Relaxed structures from a DFT study of the aqueous cleavage of the Si-H bond of SiH(SiH3)2-H (a cluster model of silicon) by F⁻; no further explicit waters

They can include metastable forms and fragments. Learned potentials proposed many of the starting structures.

The reactants' complex (1 F, 8 H and 3 Si atoms, charge -1, singlet), relaxed in B3LYP-D4 in a continuum of water:
12
pbc="F F F"
Si 0.421 0.45 -1.881
Si -0.356 0.978 0.269
Si 0.478 -0.554 1.839
H -1.845 0.965 0.289
F -2.604 -2.497 -0.627
H 0.033 -0.938 -2.246
H -0.135 1.38 -2.9
H 1.905 0.548 -1.915
H 0.095 2.35 0.63
H 1.964 -0.497 1.857
H 0.063 -1.935 1.479
H -0.02 -0.25 3.207

The products' complex (1 F, 8 H and 3 Si atoms, charge -1, singlet), relaxed in B3LYP-D4 in a continuum of water:
12
pbc="F F F"
Si 1.668 1.148 0.017
Si 0.224 -0.503 -0.85
Si -1.968 -0.448 0.018
H 0.408 -1.018 2.563
F 0.881 -1.987 -0.563
H 0.99 1.942 1.071
H 2.889 0.515 0.579
H 2.08 2.074 -1.074
H 0.186 -0.419 -2.336
H -2.926 -0.112 -1.073
H -2.338 -1.776 0.57
H -2.092 0.584 1.077

A reactant or product on its own (8 H and 3 Si atoms, singlet), relaxed in B3LYP-D4 in a continuum of water:
11
pbc="F F F"
Si 0.111 -1.782 0.814
Si -0.86 0.305 0.353
Si 0.521 1.559 -1.073
H 0.327 -2.533 -0.451
H 1.427 -1.596 1.481
H -0.759 -2.597 1.703
H -2.189 0.105 -0.289
H -1.071 1.049 1.626
H -0.07 2.893 -1.359
H 0.709 0.839 -2.36
H 1.854 1.757 -0.445
